Relaxed structures: Fddd RuAl2(001) on R-3m TlBiS2(0001)

3 cells of RuAl2(001) on 4 of TlBiS2(0001), with [3-10] along [1-210]; the film is strained by +3.0% and +0.8% in the plane and −0.6% along its normal. The learned potential PET-MAD placed the film on the substrate, for up to three pairs of terminations. DFT then relaxed up to 6 Å on each side of the interface, with the rest of the substrate held and the rest of the film rigid, and the same atoms of each slab alone.

The interface (66 Al, 12 Bi, 33 Ru, 24 S and 12 Tl atoms), relaxed in r2SCAN+rVV10:
147
Lattice="-8.201 0 0 4.1005 -7.1023 0 0 0 60.48" pbc="T T F"
Tl -2.105 -3.583 7.347
Tl -4.155 -0.032 7.347
S -0.07 -4.772 9.188
S -4.048 -4.698 9.242
S -2.12 -1.221 9.188
S -6.098 -1.146 9.242
Bi -2.069 -5.924 10.775
Bi 2.037 -5.92 10.783
Bi -4.119 -2.373 10.775
Bi -0.014 -2.369 10.783
S 1.984 -3.586 12.329
S -0.066 -0.035 12.329
S 0.065 -7.059 12.367
S -1.985 -3.508 12.367
Tl -4.101 -4.735 14.463
Tl 0 -4.735 14.463
Tl -6.151 -1.184 14.463
Tl -2.05 -1.184 14.463
S -2.05 -5.919 16.569
S 2.05 -5.919 16.569
S -4.101 -2.367 16.569
S 0 -2.367 16.569
Bi -2.05 -3.551 18.139
Bi 2.05 -3.551 18.139
Bi -4.101 0 18.139
Bi 0 0 18.139
S -4.101 -4.735 19.708
S 0 -4.735 19.708
S -6.151 -1.184 19.708
S -2.05 -1.184 19.708
Tl -2.05 -5.919 21.814
Tl 2.05 -5.919 21.814
Tl -4.101 -2.367 21.814
Tl 0 -2.367 21.814
S -6.129 -3.564 23.92
S -2.04 -3.546 23.939
S -4.077 -0.012 23.921
S 0.006 -0.01 23.938
Bi -4.086 -4.743 25.295
Bi 0.006 -4.688 25.567
Bi -6.183 -1.21 25.568
Bi -2.014 -1.208 25.556
S -2.039 -5.924 27.078
S 2.052 -5.921 27.096
S -4.092 -2.365 27.099
S 0.015 -2.375 27.068
Tl 0.025 -7.1 28.738
Tl -4.145 -4.726 28.771
Al -2.788 -7.095 31.274
Al -1.326 -4.732 31.274
Al 1.317 -4.697 31.281
Al -5.455 -2.365 31.267
Al -2.759 -2.358 31.266
Al -1.331 -0.027 31.281
Ru -0.008 -7.1 31.362
Ru -4.104 -4.725 31.378
Ru -0.007 -2.362 31.385
Ru -4.108 -7.085 33.508
Al -1.369 -7.068 33.495
Al -2.742 -4.757 33.5
Al -5.466 -4.703 33.498
Ru -0.005 -4.742 33.506
Ru -4.107 -2.36 33.488
Al 1.347 -2.393 33.484
Al -1.36 -2.328 33.484
Al -2.75 -0.02 33.495
Ru -2.057 -5.912 35.676
Al 0.696 -5.88 35.675
Al 3.392 -5.946 35.675
Al -0.711 -3.581 35.669
Al -3.405 -3.506 35.67
Ru 2.042 -3.543 35.67
Al -4.809 -1.214 35.669
Ru -2.055 -1.179 35.669
Al -7.503 -1.142 35.669
Al -3.403 -5.878 37.845
Al -0.711 -5.945 37.845
Ru 2.044 -5.913 37.846
Al -4.812 -3.578 37.845
Ru -2.056 -3.545 37.846
Al 0.697 -3.511 37.845
Ru -6.157 -1.178 37.846
Al -0.711 -1.211 37.845
Al -3.403 -1.143 37.845
Ru -0.007 -7.097 40.025
Al 2.748 -7.061 40.026
Al 1.34 -4.762 40.026
Ru -4.108 -4.729 40.025
Al -1.352 -4.693 40.026
Al -2.761 -2.395 40.026
Ru -0.007 -2.362 40.025
Al -5.453 -2.326 40.026
Al -6.862 -0.027 40.026
Al -1.353 -7.062 42.205
Ru 4.095 -7.097 42.207
Al -2.761 -4.762 42.206
Al -5.454 -4.694 42.205
Ru -0.006 -4.729 42.207
Ru -4.106 -2.362 42.207
Al 1.339 -2.394 42.206
Al -1.353 -2.327 42.205
Al -2.761 -0.027 42.206
Ru -2.057 -5.913 44.386
Al 0.698 -5.877 44.387
Al 3.39 -5.946 44.387
Al -0.711 -3.578 44.387
Al -3.403 -3.51 44.387
Ru 2.043 -3.546 44.386
Al -4.811 -1.211 44.387
Ru -2.057 -1.178 44.386
Al -7.503 -1.142 44.387
Al -3.403 -5.878 46.566
Al -0.711 -5.945 46.567
Ru 2.044 -5.913 46.568
Al -4.812 -3.578 46.567
Ru -2.056 -3.545 46.568
Al 0.697 -3.511 46.566
Ru -6.157 -1.178 46.568
Al -0.711 -1.211 46.567
Al -3.403 -1.143 46.566
Ru -0.005 -7.097 48.718
Al 2.746 -7.057 48.743
Al 1.345 -4.764 48.742
Ru -4.106 -4.73 48.718
Al -1.354 -4.69 48.743
Al -2.756 -2.396 48.742
Ru -0.005 -2.362 48.718
Al -5.455 -2.322 48.743
Al -6.856 -0.029 48.742
Al -1.347 -7.074 50.932
Ru 4.095 -7.1 50.858
Al -2.765 -4.76 50.932
Al -5.448 -4.706 50.932
Ru -0.006 -4.733 50.858
Ru -4.107 -2.365 50.858
Al 1.335 -2.392 50.932
Al -1.347 -2.339 50.932
Al -2.765 -0.025 50.932
Ru -2.056 -5.915 52.982
Ru 2.045 -3.548 52.982
Ru -2.056 -1.18 52.982
Al 3.432 -5.953 53.168
Al 0.659 -5.88 53.166
Al -0.669 -3.586 53.168
Al -3.442 -3.513 53.166
Al -4.769 -1.218 53.168
Al 0.659 -1.145 53.166

The strained slab of Fddd RuAl2(001) alone (66 Al and 33 Ru atoms), relaxed in r2SCAN+rVV10:
99
Lattice="-8.201 0 0 4.1005 -7.1023 0 0 0 35.84" pbc="T T F"
Al -2.777 -7.099 6.975
Al 2.764 -7.094 6.976
Al -1.337 -4.726 6.976
Al 1.324 -4.731 6.976
Al -5.437 -2.358 6.976
Al -2.777 -2.365 6.976
Ru -0.006 -7.096 7.1
Ru -4.107 -4.728 7.1
Ru -0.006 -2.361 7.1
Al -1.364 -7.066 9.2
Ru 4.094 -7.096 9.221
Al -2.75 -4.757 9.2
Al -5.464 -4.699 9.2
Ru -0.006 -4.728 9.221
Ru -4.107 -2.361 9.221
Al 1.351 -2.39 9.201
Al -1.363 -2.331 9.2
Al -2.75 -0.022 9.201
Ru -2.056 -5.912 11.385
Al 0.698 -5.876 11.385
Al 3.391 -5.947 11.385
Al -0.71 -3.58 11.385
Al -3.403 -3.509 11.385
Ru 2.044 -3.544 11.385
Al -4.81 -1.212 11.385
Ru -2.056 -1.177 11.385
Al -7.503 -1.141 11.385
Al -3.403 -5.877 13.559
Al -0.71 -5.945 13.559
Ru 2.045 -5.912 13.56
Al -4.811 -3.577 13.559
Ru -2.055 -3.545 13.56
Al 0.698 -3.51 13.559
Ru -6.156 -1.177 13.56
Al -0.71 -1.21 13.559
Al -3.403 -1.143 13.559
Ru -0.006 -7.096 15.739
Al 2.749 -7.06 15.74
Al 1.34 -4.761 15.74
Ru -4.107 -4.728 15.739
Al -1.352 -4.693 15.74
Al -2.76 -2.394 15.74
Ru -0.006 -2.361 15.739
Al -5.452 -2.325 15.74
Al -6.861 -0.026 15.74
Al -1.352 -7.061 17.919
Ru 4.095 -7.096 17.921
Al -2.761 -4.761 17.92
Al -5.453 -4.694 17.919
Ru -0.005 -4.728 17.921
Ru -4.106 -2.361 17.921
Al 1.34 -2.394 17.92
Al -1.352 -2.326 17.919
Al -2.761 -0.026 17.92
Ru -2.057 -5.912 20.1
Al 0.699 -5.877 20.101
Al 3.391 -5.945 20.101
Al -0.71 -3.578 20.101
Al -3.402 -3.509 20.101
Ru 2.044 -3.545 20.1
Al -4.811 -1.21 20.101
Ru -2.057 -1.177 20.1
Al -7.502 -1.142 20.101
Al -3.403 -5.877 22.28
Al -0.71 -5.945 22.281
Ru 2.045 -5.912 22.282
Al -4.811 -3.577 22.281
Ru -2.055 -3.545 22.282
Al 0.698 -3.51 22.28
Ru -6.156 -1.177 22.282
Al -0.71 -1.21 22.281
Al -3.403 -1.143 22.28
Ru -0.005 -7.097 24.432
Ru -4.105 -4.729 24.432
Ru -0.004 -2.362 24.432
Al 2.747 -7.056 24.456
Al 1.346 -4.763 24.456
Al -1.354 -4.689 24.456
Al -2.755 -2.395 24.456
Al -5.454 -2.322 24.456
Al -6.855 -0.028 24.456
Al -1.346 -7.073 26.646
Ru 4.095 -7.1 26.572
Al -2.764 -4.759 26.646
Al -5.447 -4.705 26.646
Ru -0.005 -4.732 26.572
Ru -4.106 -2.365 26.572
Al 1.336 -2.391 26.646
Al -1.346 -2.338 26.646
Al -2.764 -0.024 26.646
Ru -2.055 -5.915 28.696
Ru 2.046 -3.547 28.696
Ru -2.055 -1.18 28.696
Al 3.432 -5.952 28.882
Al 0.659 -5.879 28.88
Al -0.668 -3.585 28.882
Al -3.441 -3.512 28.88
Al -4.769 -1.218 28.882
Al 0.659 -1.144 28.88
